Relaxed surfaces of LiPd2Al (I4/mmm)

Miller indices refer to the conventional cell with roughly a = 4.2 Å, c = 6.1 Å. A slab's termination, or an adsorbate's site, needn't be the most stable one. Unless it was free, the lattice is the bulk crystal's, which may come from another functional.

A (112) slab (7 Al, 7 Li and 14 Pd atoms), relaxed in r2SCAN:
28
Lattice="4.289 0 0 0 5.8372 0 0 0 27.1117" pbc="T T F"
Li 2.45 0 6.64
Al 2.45 2.919 7.195
Pd 0.306 1.507 7.297
Pd 0.306 4.33 7.297
Al 0.308 0 9.299
Pd 2.452 1.431 9.289
Li 0.308 2.919 9.336
Pd 2.452 4.406 9.289
Li 2.456 0 11.432
Pd 0.312 1.455 11.439
Al 2.456 2.919 11.39
Pd 0.312 4.382 11.439
Al 0.317 0 13.556
Pd 2.461 1.468 13.556
Li 0.317 2.919 13.556
Pd 2.461 4.369 13.556
Li 2.466 0 15.679
Pd 0.322 1.455 15.672
Al 2.467 2.919 15.722
Pd 0.322 4.382 15.672
Al 0.326 0 17.813
Pd 2.471 1.431 17.823
Li 0.326 2.919 17.776
Pd 2.471 4.406 17.823
Pd 0.328 1.507 19.815
Pd 0.328 4.33 19.815
Al 2.472 2.919 19.916
Li 2.472 0 20.472

A (101) slab (5 Al, 5 Li and 10 Pd atoms), relaxed in r2SCAN with the first 10 atoms held:
20
Lattice="4.1275 0 0 -2.0638 3.7598 0 0 0 30.6681" pbc="T T F"
Al 0 2.988 11.453
Pd 0 0.542 12.315
Li 2.064 1.856 13.178
Pd 0 3.169 14.04
Al 0 0.723 14.903
Pd 2.064 2.036 15.765
Li 0 3.35 16.628
Pd 0 0.904 17.49
Al 2.064 2.217 18.353
Pd 0 3.531 19.215
Pd 0 0.367 7.336
Al 2.064 1.644 7.999
Pd 0 2.897 8.851
Li 0 0.428 9.745
Pd 2.064 1.703 10.619
Li 0 1.049 20.025
Pd 2.064 2.351 20.959
Al 0 3.606 21.834
Pd 0 1.113 22.464
Li 2.064 2.396 23.657

A (213) slab (16 Al, 16 Li and 32 Pd atoms), relaxed in r2SCAN:
64
Lattice="4.289 0 0 -0.3168 18.0263 0 0 0 25.3602" pbc="T T F"
Li 2.338 17.439 7.008
Pd 0.496 0.979 7.724
Pd 2.473 9.974 7.698
Al 2.627 2.336 7.881
Al 0.316 11.304 7.922
Li 2.584 5.281 7.978
Li 0.276 14.264 8.028
Pd 0.468 3.697 8.314
Pd 2.446 12.705 8.318
Pd 0.409 6.58 9.001
Pd 2.393 15.574 8.996
Al 2.53 7.974 9.2
Al 0.224 16.96 9.186
Pd 2.661 0.348 9.555
Pd 0.359 9.353 9.57
Li 0.498 1.815 9.992
Li 2.481 10.814 9.964
Pd 2.621 3.271 10.265
Pd 0.312 12.281 10.287
Al 0.457 4.66 10.609
Al 2.44 13.662 10.616
Pd 2.577 6.064 10.928
Pd 0.271 15.073 10.941
Li 0.409 7.48 11.32
Li 2.392 16.499 11.331
Pd 0.224 17.905 11.644
Pd 2.528 8.898 11.656
Al 2.663 1.33 11.968
Al 0.36 10.335 11.972
Pd 0.5 2.743 12.345
Pd 2.484 11.747 12.345
Li 2.62 4.149 12.67
Li 0.316 13.16 12.691
Pd 0.452 5.563 13.015
Pd 2.437 14.567 13.015
Al 2.576 6.974 13.388
Al 0.274 15.98 13.392
Pd 0.409 8.412 13.704
Pd 2.396 17.431 13.716
Li 0.544 0.811 14.029
Li 2.528 9.83 14.04
Pd 2.665 2.237 14.419
Pd 0.36 11.245 14.432
Al 0.497 3.647 14.745
Al 2.479 12.649 14.751
Pd 2.625 5.028 15.074
Pd 0.316 14.039 15.096
Li 0.455 6.496 15.396
Li 2.438 15.494 15.369
Pd 2.577 7.957 15.791
Pd 0.276 16.962 15.805
Al 2.712 0.35 16.174
Al 0.407 9.336 16.161
Pd 0.544 1.735 16.364
Pd 2.527 10.73 16.359
Pd 0.49 4.604 17.042
Pd 2.469 13.612 17.047
Li 2.661 3.045 17.333
Al 2.621 6.005 17.439
Li 0.353 12.028 17.382
Al 0.31 14.973 17.479
Pd 2.44 16.331 17.636
Pd 0.463 7.336 17.662
Li 0.282 17.896 18.352
